Relaxed structures: PdGe on CdSe(0001)

The contact is strained to fit the semiconductor's face, in one or more orientations, and the learned potential PET-MAD chose the terminations. DFT then relaxed each cell, with the semiconductor's middle held.

A periodic cell with two interfaces (Cd40Ge40Pd48Se40), relaxed in r2SCAN:
168
Lattice="0 7.5277 0 -10.8653 -3.7639 0 -3.7393 -0.3384 45.6341" pbc="T T T"
Se -10.865 -1.255 1.332
Se -6.519 -1.255 1.332
Se -8.692 2.509 1.332
Se -4.346 2.509 1.332
Se -2.173 6.273 1.332
Cd -8.692 0 2.212
Cd -4.346 0 2.212
Cd -10.865 3.764 2.212
Cd -6.519 3.764 2.212
Cd -2.173 3.764 2.212
Se -8.692 0 4.877
Se -4.346 0 4.877
Se -10.865 3.764 4.877
Se -6.519 3.764 4.877
Se -2.173 3.764 4.877
Cd -10.865 -1.255 5.757
Cd -6.519 -1.255 5.757
Cd -8.692 2.509 5.757
Cd -4.346 2.509 5.757
Cd -2.173 6.273 5.757
Se -10.877 -1.281 8.43
Se -6.539 -1.235 8.405
Se -8.723 2.521 8.411
Se -4.332 2.512 8.402
Se -2.108 6.308 8.42
Cd -4.322 -0.016 9.209
Cd -6.534 3.763 9.208
Cd -2.164 3.801 9.25
Cd -8.724 0.02 9.272
Cd -10.827 3.785 9.465
Se -4.437 -0.24 11.866
Se -8.79 -0.078 11.941
Se -6.439 3.747 11.85
Se -2.231 3.776 11.922
Se -10.812 3.584 12.125
Cd -4.325 2.297 12.572
Cd -11.068 -1.394 12.836
Cd -6.718 -1.369 13.079
Cd -2.218 6.174 13.232
Cd -8.092 2.253 13.268
Pd -4.171 0.286 14.543
Pd -9.651 4.159 14.536
Pd -9.557 0.317 14.565
Pd -4.144 4.297 14.597
Pd -6.889 0.43 15.237
Pd -1.437 4.125 15.215
Pd -6.907 4.166 15.186
Pd -1.466 0.425 15.254
Ge -5.257 2.292 15.611
Ge -10.741 2.231 15.669
Ge -10.716 -1.492 15.8
Ge -5.364 -1.478 15.772
Ge -8.674 0.415 16.919
Ge -3.281 0.416 16.868
Ge -8.689 4.179 16.851
Ge -3.224 4.183 16.907
Pd -6.984 2.299 17.538
Pd -7.015 -1.464 17.619
Pd -1.581 2.28 17.583
Pd -1.569 6.08 17.578
Pd -9.716 -1.471 18.296
Pd -9.707 2.293 18.262
Pd -4.282 2.297 18.259
Pd -4.278 6.061 18.293
Ge -11.392 -3.361 18.936
Ge -11.408 0.422 18.922
Ge -5.966 0.428 18.927
Ge -5.968 4.164 18.925
Ge -7.965 2.291 20.011
Ge -2.546 2.293 20.024
Ge -2.542 6.053 20.042
Ge -7.973 -1.47 20.052
Pd -9.677 0.406 20.686
Pd -4.241 0.411 20.692
Pd -9.666 4.17 20.692
Pd -4.239 4.174 20.686
Pd -12.386 -3.349 21.427
Pd -12.391 0.405 21.433
Pd -6.957 0.422 21.433
Pd -6.951 4.164 21.433
Ge -10.703 -1.475 22.074
Ge -10.701 2.288 22.067
Ge -5.265 2.293 22.074
Ge -5.279 6.056 22.069
Ge -8.694 0.414 23.177
Ge -3.262 0.413 23.18
Ge -8.694 4.174 23.182
Ge -3.268 4.171 23.178
Pd -12.44 -1.473 23.843
Pd -7.006 -1.474 23.843
Pd -12.443 2.286 23.824
Pd -7.004 2.29 23.839
Pd -9.719 -1.464 24.545
Pd -9.723 2.293 24.541
Pd -4.296 6.059 24.544
Pd -4.287 2.295 24.551
Ge -11.42 -3.358 25.206
Ge -11.424 0.416 25.212
Ge -5.986 0.412 25.224
Ge -5.988 4.174 25.226
Ge -8.007 -1.483 26.336
Ge -7.987 2.286 26.32
Ge -2.571 2.288 26.339
Ge -2.577 6.048 26.318
Pd -9.674 0.425 26.94
Pd -9.673 4.152 26.94
Pd -4.242 0.411 26.963
Pd -4.248 4.167 26.971
Pd -12.382 -3.394 27.7
Pd -12.389 0.42 27.706
Pd -6.954 0.387 27.722
Pd -6.956 4.158 27.727
Ge -10.692 -1.483 28.294
Ge -10.723 2.279 28.379
Ge -5.304 2.277 28.391
Ge -5.285 6.048 28.374
Ge -8.671 0.352 29.515
Ge -3.208 0.368 29.518
Ge -8.649 4.186 29.534
Ge -3.227 4.184 29.533
Pd -12.533 -1.483 29.931
Pd -7.056 -1.487 30.085
Pd -12.492 2.26 30.122
Pd -7.113 2.254 30.079
Pd -9.868 -1.492 30.595
Pd -9.805 2.281 30.646
Pd -4.342 2.264 30.621
Pd -4.356 6.064 30.684
Se -6.018 5.956 32.647
Se -12.382 2.213 32.674
Se -8.013 2.198 32.654
Se -10.264 -1.55 33.056
Se -3.736 2.2 33.052
Cd -3.762 -0.392 33.609
Cd -12.438 -0.219 33.717
Cd -8.079 -0.225 33.712
Cd -10.207 3.414 33.667
Cd -5.924 3.524 33.69
Se -3.734 -0.36 36.295
Se -10.255 3.408 36.335
Se -12.433 -0.327 36.387
Se -8.057 -0.328 36.364
Se -5.931 3.437 36.351
Cd -10.247 -1.596 37.194
Cd -12.437 2.179 37.222
Cd -8.091 2.177 37.227
Cd -3.751 2.155 37.19
Cd -5.887 5.939 37.224
Se -10.259 -1.593 39.878
Se -12.432 2.171 39.878
Se -8.085 2.171 39.878
Se -3.739 2.171 39.878
Se -5.912 5.935 39.878
Cd -12.432 -0.338 40.757
Cd -8.085 -0.338 40.757
Cd -3.739 -0.338 40.757
Cd -10.259 3.426 40.757
Cd -5.912 3.426 40.757
Se -12.432 -0.338 43.422
Se -8.085 -0.338 43.422
Se -3.739 -0.338 43.422
Se -10.259 3.426 43.422
Se -5.912 3.426 43.422
Cd -10.259 -1.593 44.302
Cd -12.432 2.171 44.302
Cd -8.085 2.171 44.302
Cd -3.739 2.171 44.302
Cd -5.912 5.935 44.302

A periodic cell with two interfaces (Cd23Ge16Pd20Se24), relaxed in r2SCAN:
83
Lattice="0 7.5277 0 -6.5192 -3.7639 0 0.6018 1.4035 40.0677" pbc="T T T"
Se -4.346 2.509 1.332
Se 0 2.509 1.332
Se -2.173 6.273 1.332
Cd -4.346 0 2.212
Cd -2.173 3.764 2.212
Cd 0 7.528 2.212
Se -4.346 0 4.877
Se -2.173 3.764 4.877
Se 0 7.528 4.877
Cd -4.346 2.509 5.757
Cd 0 2.509 5.757
Cd -2.173 6.273 5.757
Se -4.326 2.481 8.411
Se 0.024 2.501 8.4
Se -2.197 6.259 8.414
Cd -2.151 3.739 9.247
Cd 0.009 7.491 9.228
Cd -4.352 -0.003 9.372
Se -0.008 0.33 11.847
Se -4.552 -0.006 12.023
Se -1.912 3.673 11.957
Cd -2.185 6.34 12.175
Cd -4.371 2.673 12.573
Pd -0.223 2.758 14.105
Pd -3.068 0.706 14.187
Pd -2.783 4.457 14.238
Pd -0.245 6.644 14.213
Ge -5.255 4.675 15.099
Ge -5.452 0.91 15.166
Ge -2.117 2.526 15.718
Ge -2.15 6.437 15.749
Pd -6.091 -1.057 16.824
Pd -3.61 0.728 16.901
Pd -6.056 2.791 16.879
Pd -3.498 4.536 16.881
Ge -1.026 0.842 17.892
Ge -0.991 4.626 17.898
Ge -4.301 -1.1 18.604
Ge -4.251 2.67 18.582
Pd -2.797 0.791 19.643
Pd -0.337 2.718 19.605
Pd -2.806 4.548 19.625
Pd -0.317 6.484 19.631
Ge -5.348 0.851 20.628
Ge -5.393 4.602 20.669
Ge -2.136 2.683 21.341
Ge -2.139 6.42 21.334
Pd -6.061 -0.946 22.347
Pd -3.562 0.787 22.401
Pd -6.143 2.693 22.384
Pd -3.579 4.546 22.371
Ge -0.983 0.932 23.403
Ge -1.027 4.607 23.564
Ge -4.288 -1.118 24.164
Ge -4.38 2.57 24.178
Pd -0.192 2.753 25.019
Pd -2.985 4.425 25.033
Pd -0.35 6.638 25
Pd -2.821 0.765 25.061
Se -1.44 0.046 27.152
Se -6.022 0.166 27.18
Se -3.719 3.985 27.412
Cd -3.745 1.37 27.872
Cd -5.907 -2.266 28.159
Cd -1.564 5.139 28.32
Se -3.736 1.387 30.624
Se -5.921 -2.366 30.816
Se -1.551 5.177 30.939
Cd -3.756 3.853 31.63
Cd -5.847 0.151 31.65
Cd -1.61 0.2 31.657
Se -5.917 0.149 34.311
Se -1.571 0.149 34.311
Se -3.744 3.913 34.311
Cd -5.917 -2.36 35.191
Cd -3.744 1.403 35.191
Cd -1.571 5.167 35.191
Se -5.917 -2.36 37.856
Se -3.744 1.403 37.856
Se -1.571 5.167 37.856
Cd -5.917 0.149 38.735
Cd -1.571 0.149 38.735
Cd -3.744 3.913 38.735

A periodic cell with two interfaces (Cd32Ge23Pd28Se32), relaxed in r2SCAN:
115
Lattice="0 7.5277 0 -8.6923 0 0 0.864 -2.5406 41.2402" pbc="T T T"
Se -4.346 2.509 1.332
Se 0 2.509 1.332
Se -6.519 6.273 1.332
Se -2.173 6.273 1.332
Cd -4.346 0 2.212
Cd 0 0 2.212
Cd -6.519 3.764 2.212
Cd -2.173 3.764 2.212
Se -4.346 0 4.877
Se 0 0 4.877
Se -6.519 3.764 4.877
Se -2.173 3.764 4.877
Cd -4.346 2.509 5.757
Cd 0 2.509 5.757
Cd -6.519 6.273 5.757
Cd -2.173 6.273 5.757
Se -0.05 2.49 8.419
Se -4.383 2.571 8.421
Se -6.548 6.251 8.404
Se -2.131 6.256 8.395
Cd -4.365 0.009 9.074
Cd -6.604 3.747 9.338
Cd -2.188 3.769 9.346
Cd -0.014 0.003 9.377
Se -3.529 0.078 11.622
Se -8.111 0 11.944
Se -6.571 3.743 11.999
Se -1.944 3.808 12.031
Cd -5.693 6.162 12.416
Cd -4.359 2.445 12.732
Cd -0.517 2.028 13.414
Cd -1.105 6.112 13.455
Pd -3.385 4.657 13.981
Pd -3.97 0.053 14.093
Ge -6.285 0.302 14.907
Ge -7.145 4.055 14.957
Pd -1.502 0.351 15.621
Pd -5.171 2.526 15.58
Pd -1.009 4.05 15.591
Pd -5.309 5.569 15.692
Pd -7.887 1.876 15.834
Pd -7.965 6.266 15.768
Ge -3.419 4.1 16.409
Ge -3.78 0.343 16.492
Ge -1.34 2.196 17.249
Ge -1.375 5.972 17.226
Ge -6.463 2.191 17.933
Ge -6.492 5.969 17.937
Pd -8.244 4.08 18.129
Pd -8.268 0.296 18.189
Pd -3.95 2.214 18.159
Pd -3.929 5.983 18.169
Pd -5.76 4.1 19.642
Pd -5.738 0.304 19.658
Pd -1.428 2.248 19.719
Pd -1.41 5.944 19.715
Ge -3.171 0.335 19.846
Ge -3.204 4.097 19.856
Ge 0.33 4.095 20.547
Ge 0.308 0.341 20.582
Ge -6.046 2.201 21.307
Ge -6.046 5.967 21.364
Ge -2.514 2.207 22.105
Ge -2.54 5.961 22.076
Pd -4.321 0.328 22.194
Pd -4.356 4.087 22.193
Pd 0.035 5.976 22.245
Pd 0.068 2.23 22.267
Pd -6.09 2.188 23.743
Pd -1.788 4.099 23.734
Pd -1.802 0.277 23.788
Pd -6.15 5.985 23.804
Ge -7.914 0.295 23.937
Ge -7.931 4.146 24.03
Ge -4.449 0.269 24.647
Ge -4.393 4.171 24.645
Ge -2.253 2.192 25.442
Ge -1.84 5.938 25.566
Ge -7.311 2.264 25.96
Pd -0.384 0.446 26.178
Pd -4.746 2.212 26.21
Pd -0.551 3.858 26.224
Pd -4.233 -1.547 26.291
Se -3.604 -0.014 28.32
Se -5.477 3.766 28.279
Se -7.871 -0.095 28.37
Se -1.272 3.704 28.625
Cd -7.709 4.915 29.233
Cd -1.354 1.116 29.277
Cd -5.753 1.275 29.269
Cd -3.416 5.061 29.377
Se -5.686 1.231 31.932
Se -1.335 1.208 31.949
Se -7.782 4.989 31.92
Se -3.462 4.994 32.015
Cd -7.85 -0.038 32.819
Cd -3.515 -0.009 32.829
Cd -5.644 3.729 32.831
Cd -1.257 3.729 32.806
Se -7.828 -0.031 35.484
Se -3.482 -0.031 35.484
Se -5.655 3.733 35.484
Se -1.309 3.733 35.484
Cd -5.655 1.223 36.363
Cd -1.309 1.223 36.363
Cd -7.828 4.987 36.363
Cd -3.482 4.987 36.363
Se -5.655 1.223 39.028
Se -1.309 1.223 39.028
Se -7.828 4.987 39.028
Se -3.482 4.987 39.028
Cd -7.828 -0.031 39.908
Cd -3.482 -0.031 39.908
Cd -5.655 3.733 39.908
Cd -1.309 3.733 39.908
